Relaxed structures: C2/m BiSe2(100) on P21/c Ca3WO6(10-1)

2 cells of BiSe2(100) on 2 of Ca3WO6(10-1), with [010] along [101]; the film is strained by −4.2% and −4.3% in the plane and +3.2% along its normal. The learned potential PET-MAD placed the film on the substrate, for up to three pairs of terminations. DFT then relaxed up to 6 Å on each side of the interface, with the rest of the substrate held and the rest of the film rigid, and the same atoms of each slab alone.

The interface (32 Bi, 42 Ca, 84 O, 64 Se and 14 W atoms), relaxed in r2SCAN+rVV10:
236
Lattice="0 7.9672 0 -11.6228 0 0 0 0 60.48" pbc="T T F"
O -9.257 0.065 6.762
O -3.445 0.065 6.762
O -9.851 3.934 6.979
O -4.04 3.934 6.979
O -6.104 5.628 6.955
O -0.292 5.628 6.955
O -6.166 2.253 7.362
O -0.354 2.253 7.362
Ca -8.482 6.052 7.402
Ca -2.67 6.052 7.402
Ca -11.291 7.881 7.432
Ca -5.48 7.881 7.432
Ca -8.524 1.993 7.513
Ca -2.712 1.993 7.513
W -11.516 4.007 7.755
W -5.705 4.007 7.755
O -7.484 4.222 8.566
O -1.672 4.222 8.566
O -7.457 7.488 9
O -1.646 7.488 9
O -10.827 4.114 9.449
O -5.016 4.114 9.449
O -10.232 7.254 9.464
O -4.42 7.254 9.464
O -9.079 1.683 9.746
O -3.267 1.683 9.746
Ca -8.718 3.918 10.413
Ca -2.907 3.918 10.413
Ca -6.148 5.966 10.389
Ca -0.336 5.966 10.389
W -8.692 7.864 10.39
W -2.88 7.864 10.39
Ca -11.238 1.935 10.694
Ca -5.427 1.935 10.694
O -8.391 6.091 11.093
O -2.58 6.091 11.093
O -7.125 0.533 11.406
O -1.314 0.533 11.406
O -6.86 3.484 11.661
O -1.049 3.484 11.661
O -9.733 0.329 12.006
O -3.922 0.329 12.006
O -10.019 3.344 12.277
O -4.208 3.344 12.277
O -11.312 5.707 12.555
O -5.5 5.707 12.555
Ca -8.369 1.875 13.102
Ca -2.558 1.875 13.102
W -5.811 3.916 13.195
W 0 3.916 13.195
Ca -5.811 7.899 13.195
Ca 0 7.899 13.195
Ca -9.065 5.956 13.287
Ca -3.253 5.956 13.287
O -6.122 2.125 13.834
O -0.311 2.125 13.834
O -7.415 4.488 14.112
O -1.604 4.488 14.112
O -7.701 7.502 14.383
O -1.89 7.502 14.383
O -10.607 4.33 14.765
O -4.796 4.33 14.765
O -10.321 7.344 15.036
O -4.51 7.344 15.036
O -9.028 1.74 15.315
O -3.217 1.74 15.315
Ca -6.159 5.876 15.861
Ca -0.348 5.876 15.861
Ca -11.275 1.99 16.046
Ca -5.464 1.99 16.046
Ca -8.717 3.933 15.954
Ca -2.906 3.933 15.954
W -8.717 7.916 15.954
W -2.906 7.916 15.954
O -8.406 6.125 16.593
O -2.595 6.125 16.593
O -7.113 0.521 16.871
O -1.302 0.521 16.871
O -6.827 3.536 17.142
O -1.016 3.536 17.142
O -9.733 0.363 17.524
O -3.922 0.363 17.524
O -10.019 3.378 17.795
O -4.208 3.378 17.795
O -11.312 5.741 18.073
O -5.5 5.741 18.073
Ca -8.369 1.909 18.62
Ca -2.558 1.909 18.62
W -5.811 3.95 18.713
W 0 3.95 18.713
Ca -5.811 7.933 18.713
Ca 0 7.933 18.713
Ca -9.065 5.99 18.805
Ca -3.253 5.99 18.805
O -6.122 2.159 19.352
O -0.311 2.159 19.352
O -7.415 4.522 19.63
O -1.604 4.522 19.63
O -7.701 7.536 19.901
O -1.89 7.536 19.901
O -10.552 4.41 20.23
O -4.75 4.424 20.236
O -4.536 7.426 20.542
O -10.341 7.455 20.592
O -8.954 1.765 20.886
O -3.201 1.766 20.875
Ca -0.351 5.94 21.284
Ca -2.942 3.938 21.447
Ca -6.117 5.946 21.369
Ca -11.259 1.723 21.512
Ca -5.48 1.694 21.527
Ca -8.733 3.942 21.455
W -8.673 7.921 21.528
W -2.898 7.913 21.509
O -8.403 6.108 22.08
O -2.615 6.114 22.079
O -6.605 3.653 22.334
O -0.806 3.679 22.297
O -1.3 0.451 22.395
O -7.085 0.388 22.483
O -3.985 0.372 23.013
O -9.711 0.415 23.061
O -11.182 5.746 23.445
O -9.731 3.61 23.632
O -3.946 3.608 23.609
O -5.395 5.743 23.648
W -11.602 3.932 23.887
W -5.829 3.887 23.946
Ca -2.549 1.785 24.192
O -0.18 2.138 24.323
Ca -8.841 5.815 24.335
Ca -3.062 5.819 24.341
Ca -8.385 1.811 24.426
Ca -11.538 7.811 24.369
O -5.982 2.113 24.465
Ca -5.769 7.812 24.572
O -7.183 4.362 25.051
O -1.291 4.411 25.071
O -1.994 7.72 25.084
O -7.892 7.685 25.479
Se -10.644 5.952 26.686
Se -10.053 2.045 26.884
Se -3.497 2.387 26.933
Se -4.365 6.471 27
Bi -2.144 7.851 27.203
Bi -8.627 7.544 27.471
Bi -1.226 3.63 27.629
Se -6.853 5.106 28.169
Se -6.635 1.741 28.752
Bi -8.886 3.363 28.963
Se -2.096 5.538 29.483
Se -1.767 1.779 29.701
Se -11.552 5.219 30.45
Se -6.39 5.236 30.511
Se -11.265 1.206 30.567
Se -6.346 1.197 31.017
Bi -4.33 3.209 31.462
Bi -4.307 7.173 31.468
Se -9.018 7.21 32.111
Se -8.992 3.279 32.169
Bi -0.065 3.207 32.685
Bi -0.065 7.191 32.685
Se -2.764 1.226 32.944
Se -2.764 5.21 32.944
Se -5.706 3.242 33.856
Se -5.706 7.225 33.856
Bi -8.406 1.264 34.112
Bi -8.406 5.247 34.112
Se -11.055 1.217 34.693
Se -11.055 5.201 34.693
Bi -4.161 1.246 35.338
Bi -4.161 5.229 35.338
Se -2.088 3.254 35.693
Se -2.088 7.238 35.693
Se -8.693 3.229 36.337
Se -8.693 7.213 36.337
Se -6.537 3.24 37.324
Se -6.537 7.223 37.324
Se -1.51 3.208 37.976
Se -1.51 7.192 37.976
Bi -11.06 1.24 38.327
Bi -11.06 5.224 38.327
Se -4.166 1.259 38.968
Se -4.166 5.242 38.968
Bi -6.815 1.215 39.552
Bi -6.815 5.199 39.552
Se -9.514 3.218 39.81
Se -9.514 7.201 39.81
Se -0.833 1.25 40.723
Se -0.833 5.234 40.723
Bi -3.533 3.255 40.979
Bi -3.533 7.239 40.979
Se -6.182 3.209 41.56
Se -6.182 7.193 41.56
Bi -10.91 3.237 42.205
Bi -10.91 7.221 42.205
Se -8.838 1.262 42.56
Se -8.838 5.246 42.56
Se -3.82 1.237 43.204
Se -3.82 5.221 43.204
Se -1.663 1.248 44.191
Se -1.663 5.231 44.191
Se -8.26 1.216 44.843
Se -8.26 5.2 44.843
Bi -6.187 3.232 45.193
Bi -6.187 7.215 45.193
Se -10.916 3.251 45.835
Se -10.916 7.234 45.835
Bi -1.942 3.207 46.419
Bi -1.942 7.191 46.419
Se -4.641 1.226 46.677
Se -4.641 5.21 46.677
Se -7.582 3.242 47.59
Se -7.582 7.225 47.59
Bi -10.283 1.264 47.845
Bi -10.283 5.247 47.845
Se -1.329 1.185 48.407
Se -1.329 5.168 48.407
Bi -5.973 1.242 49.098
Bi -5.973 5.226 49.098
Se -3.947 3.233 49.649
Se -3.947 7.217 49.649
Se -10.585 3.306 50.029
Se -10.585 7.289 50.029
Se -8.564 2.489 50.958
Se -8.564 6.473 50.958
Bi -0.862 1.352 51.914
Se -3.086 3.299 51.858
Bi -0.862 5.335 51.914
Se -3.086 7.282 51.858
Se -6.364 1.331 53.135
Se -6.364 5.314 53.135
Bi -8.186 3.318 53.472
Bi -8.186 7.302 53.472
Se -0.182 3.332 53.732
Se -0.182 7.316 53.732

The strained slab of C2/m BiSe2(100) alone (32 Bi and 64 Se atoms), relaxed in r2SCAN+rVV10:
96
Lattice="0 7.9672 0 -11.6228 0 0 0 0 40.32" pbc="T T F"
Se -10.198 1.044 6.705
Se -10.198 5.028 6.706
Bi -2.171 1.071 6.932
Bi -2.171 5.054 6.931
Se -3.996 3.062 7.261
Se -3.996 7.046 7.261
Bi -9.51 3.015 8.515
Bi -9.51 6.999 8.516
Se -7.272 1.085 8.551
Se -7.272 5.069 8.551
Se -1.789 1.943 9.429
Se -1.789 5.927 9.429
Se -11.402 1.099 10.376
Se -11.402 5.082 10.376
Se -6.431 1.161 10.768
Se -6.431 5.144 10.768
Bi -4.396 3.154 11.335
Bi -4.396 7.138 11.335
Se -9.036 3.197 12.021
Se -9.036 7.181 12.021
Bi -0.087 3.127 12.575
Bi -0.087 7.111 12.575
Se -2.786 1.146 12.833
Se -2.786 5.13 12.833
Se -5.728 3.162 13.745
Se -5.728 7.146 13.745
Bi -8.428 1.184 14.001
Bi -8.428 5.167 14.001
Se -11.077 1.138 14.582
Se -11.077 5.121 14.582
Bi -4.183 1.166 15.227
Bi -4.183 5.149 15.227
Se -2.11 3.174 15.582
Se -2.11 7.158 15.582
Se -8.715 3.149 16.227
Se -8.715 7.133 16.227
Se -6.558 3.16 17.214
Se -6.558 7.143 17.214
Se -1.532 3.128 17.866
Se -1.532 7.112 17.866
Bi -11.082 1.16 18.216
Bi -11.082 5.144 18.216
Se -4.188 1.179 18.857
Se -4.188 5.163 18.857
Bi -6.837 1.136 19.441
Bi -6.837 5.119 19.441
Se -9.536 3.138 19.7
Se -9.536 7.122 19.7
Se -0.854 1.17 20.612
Se -0.854 5.154 20.612
Bi -3.555 3.176 20.868
Bi -3.555 7.159 20.868
Se -6.204 3.129 21.449
Se -6.204 7.113 21.449
Bi -10.932 3.158 22.094
Bi -10.932 7.141 22.094
Se -8.86 1.183 22.449
Se -8.86 5.166 22.449
Se -3.842 1.158 23.093
Se -3.842 5.141 23.093
Se -1.685 1.168 24.08
Se -1.685 5.152 24.08
Se -8.282 1.137 24.732
Se -8.282 5.12 24.732
Bi -6.209 3.152 25.083
Bi -6.209 7.136 25.083
Se -10.938 3.171 25.724
Se -10.938 7.154 25.724
Bi -1.964 3.127 26.308
Bi -1.964 7.111 26.308
Se -4.663 1.146 26.566
Se -4.663 5.13 26.566
Se -7.604 3.162 27.479
Se -7.604 7.146 27.479
Bi -10.305 1.184 27.735
Bi -10.305 5.167 27.735
Se -1.351 1.105 28.296
Se -1.351 5.088 28.296
Bi -5.995 1.163 28.987
Bi -5.995 5.146 28.987
Se -3.969 3.154 29.538
Se -3.969 7.137 29.538
Se -10.606 3.226 29.918
Se -10.606 7.209 29.918
Se -8.586 2.409 30.847
Se -8.586 6.393 30.847
Se -3.107 3.219 31.747
Se -3.107 7.202 31.747
Bi -0.883 1.272 31.804
Bi -0.883 5.255 31.804
Se -6.386 1.251 33.025
Se -6.386 5.234 33.025
Bi -8.207 3.238 33.361
Bi -8.207 7.222 33.361
Se -0.204 3.252 33.621
Se -0.204 7.236 33.621

The interface (32 Bi, 42 Ca, 84 O, 64 Se and 14 W atoms), relaxed in r2SCAN+rVV10:
236
Lattice="0 7.9672 0 -11.6228 0 0 0 0 60.48" pbc="T T F"
O -6.944 3.481 6.563
O -1.133 3.481 6.563
O -9.947 3.552 7.17
O -4.136 3.552 7.17
O -11.343 5.779 7.532
O -5.532 5.779 7.532
W -11.6 3.929 7.832
W -5.789 3.929 7.832
Ca -8.331 2.327 8.102
Ca -2.519 2.327 8.102
Ca -5.914 7.863 8.173
Ca -0.103 7.863 8.173
Ca -9.139 5.66 8.359
Ca -3.328 5.66 8.359
O -6.045 2.057 8.562
O -0.234 2.057 8.562
O -7.428 4.346 9.049
O -1.617 4.346 9.049
O -7.92 7.559 9.015
O -2.108 7.559 9.015
O -10.594 4.245 9.658
O -4.783 4.245 9.658
O -10.405 7.358 9.896
O -4.594 7.358 9.896
O -9.037 1.754 10.193
O -3.225 1.754 10.193
Ca -6.138 5.728 10.676
Ca -0.326 5.728 10.676
Ca -11.303 2.082 10.766
Ca -5.492 2.082 10.766
W -8.746 7.927 10.769
W -2.935 7.927 10.769
Ca -8.745 3.923 10.881
Ca -2.933 3.923 10.881
O -8.412 6.125 11.352
O -2.6 6.125 11.352
O -7.118 0.484 11.613
O -1.306 0.484 11.613
O -6.846 3.496 12.011
O -1.035 3.496 12.011
O -9.733 0.329 12.355
O -3.922 0.329 12.355
O -10.019 3.344 12.626
O -4.208 3.344 12.626
O -11.312 5.707 12.905
O -5.5 5.707 12.905
Ca -8.369 1.875 13.452
Ca -2.558 1.875 13.452
W -5.811 3.916 13.544
W 0 3.916 13.544
Ca -5.811 7.899 13.544
Ca 0 7.899 13.544
Ca -9.065 5.956 13.636
Ca -3.253 5.956 13.636
O -6.122 2.125 14.183
O -0.311 2.125 14.183
O -7.415 4.488 14.461
O -1.604 4.488 14.461
O -7.701 7.502 14.732
O -1.89 7.502 14.732
O -10.607 4.33 15.114
O -4.796 4.33 15.114
O -10.321 7.344 15.385
O -4.51 7.344 15.385
O -9.028 1.74 15.664
O -3.217 1.74 15.664
Ca -6.159 5.876 16.211
Ca -0.348 5.876 16.211
Ca -8.717 3.933 16.303
Ca -2.906 3.933 16.303
W -8.717 7.916 16.303
W -2.906 7.916 16.303
Ca -11.275 1.99 16.395
Ca -5.464 1.99 16.395
O -8.406 6.125 16.942
O -2.595 6.125 16.942
O -7.113 0.521 17.22
O -1.302 0.521 17.22
O -6.827 3.536 17.491
O -1.016 3.536 17.491
O -9.733 0.363 17.873
O -3.922 0.363 17.873
O -10.019 3.378 18.144
O -4.208 3.378 18.144
O -11.312 5.741 18.423
O -5.5 5.741 18.423
Ca -8.369 1.909 18.97
Ca -2.558 1.909 18.97
W -5.811 3.95 19.062
W 0 3.95 19.062
Ca -5.811 7.933 19.062
Ca 0 7.933 19.062
Ca -9.065 5.99 19.154
Ca -3.253 5.99 19.154
O -6.122 2.159 19.701
O -0.311 2.159 19.701
O -7.415 4.522 19.979
O -1.604 4.522 19.979
O -7.701 7.536 20.25
O -1.89 7.536 20.25
O -10.597 4.383 20.611
O -4.767 4.388 20.593
O -10.347 7.353 20.92
O -4.513 7.366 20.872
O -9.059 1.731 21.187
O -3.151 1.76 21.162
Ca -8.722 3.905 21.745
Ca -2.894 3.936 21.741
Ca -6.157 5.89 21.684
Ca -0.346 5.846 21.78
W -8.746 7.923 21.835
W -2.918 7.914 21.826
Ca -5.426 1.914 21.874
Ca -11.317 1.946 21.981
O -8.414 6.108 22.386
O -2.646 6.137 22.463
O -6.692 3.599 22.732
O -7.192 0.517 22.84
O -1.378 0.489 22.897
O -1.004 3.548 22.98
O -4.07 0.5 23.242
O -9.832 0.321 23.402
O -9.991 3.548 23.618
O -4.152 3.511 23.622
O -11.525 5.759 24.038
O -5.501 5.791 23.979
Ca -2.588 2.032 24.342
W -5.968 3.977 24.399
Ca -9.241 5.706 24.443
Ca -8.629 2.009 24.606
Ca -3.244 5.51 24.617
Ca -5.772 7.952 24.597
W -0.097 3.889 24.673
Ca -0.046 7.862 24.78
O -0.053 2.081 25.07
O -6.119 2.174 25.055
O -7.573 4.404 25.099
O -1.734 4.079 25.428
O -4.95 4.306 26.131
O -10.612 4.499 26.144
Se -3.274 7.954 26.367
Se -8.861 7.481 26.685
Bi -5.243 2.547 27.404
Se -8.073 2.759 27.439
Bi -4.906 6.129 27.834
Bi -9.836 4.959 28.077
Se -2.79 4.725 28.492
Se -0.116 7.204 28.71
Se -0.064 2.875 28.871
Bi -9.393 0.948 29.123
Se -5.152 0.19 29.75
Se -5.367 3.927 29.854
Se -7.214 7.307 30.575
Se -7.518 3.36 30.78
Se -0.726 7.277 30.997
Se -0.614 3.321 31.135
Bi -2.682 5.285 31.462
Bi -2.803 1.344 31.751
Se -9.704 1.352 32.338
Se -9.68 5.437 32.327
Bi -7.014 1.333 32.891
Bi -7.014 5.317 32.891
Se -4.315 3.336 33.149
Se -4.315 7.319 33.149
Se -1.374 1.368 34.062
Se -1.374 5.352 34.062
Bi -10.296 3.374 34.317
Bi -10.296 7.357 34.317
Se -7.647 3.327 34.898
Se -7.647 7.311 34.898
Bi -2.919 3.356 35.544
Bi -2.919 7.339 35.544
Se -4.991 1.381 35.899
Se -4.991 5.364 35.899
Se -10.009 1.356 36.543
Se -10.009 5.339 36.543
Se -0.543 1.366 37.53
Se -0.543 5.35 37.53
Se -5.569 1.335 38.182
Se -5.569 5.318 38.182
Bi -7.642 3.35 38.532
Bi -7.642 7.334 38.532
Se -2.913 3.369 39.173
Se -2.913 7.352 39.173
Bi -0.265 3.325 39.757
Bi -0.265 7.309 39.757
Se -9.188 1.344 40.016
Se -9.188 5.328 40.016
Se -6.247 3.36 40.928
Se -6.247 7.344 40.928
Bi -3.546 1.382 41.184
Bi -3.546 5.365 41.184
Se -0.897 1.335 41.765
Se -0.897 5.319 41.765
Bi -7.792 1.364 42.41
Bi -7.792 5.347 42.41
Se -9.864 3.372 42.765
Se -9.864 7.356 42.765
Se -3.259 3.347 43.409
Se -3.259 7.331 43.409
Se -5.416 3.358 44.397
Se -5.416 7.341 44.397
Se -10.442 3.326 45.049
Se -10.442 7.31 45.049
Bi -0.892 1.358 45.399
Bi -0.892 5.342 45.399
Se -7.786 1.377 46.04
Se -7.786 5.361 46.04
Bi -5.138 1.333 46.624
Bi -5.138 5.317 46.624
Se -2.438 3.336 46.882
Se -2.438 7.319 46.882
Se -11.12 1.368 47.795
Se -11.12 5.352 47.795
Bi -8.419 3.374 48.051
Bi -8.419 7.357 48.051
Se -5.751 3.295 48.612
Se -5.751 7.278 48.612
Bi -1.107 3.352 49.303
Bi -1.107 7.336 49.303
Se -3.132 1.36 49.854
Se -3.132 5.344 49.854
Se -8.117 1.432 50.234
Se -8.117 5.416 50.234
Se -10.138 0.616 51.163
Se -10.138 4.599 51.163
Se -3.994 1.425 52.063
Bi -6.218 3.462 52.12
Se -3.994 5.409 52.063
Bi -6.218 7.445 52.12
Se -0.715 3.441 53.341
Se -0.715 7.424 53.341
Bi -10.516 1.445 53.677
Bi -10.516 5.428 53.677
Se -6.897 1.459 53.937
Se -6.897 5.442 53.937
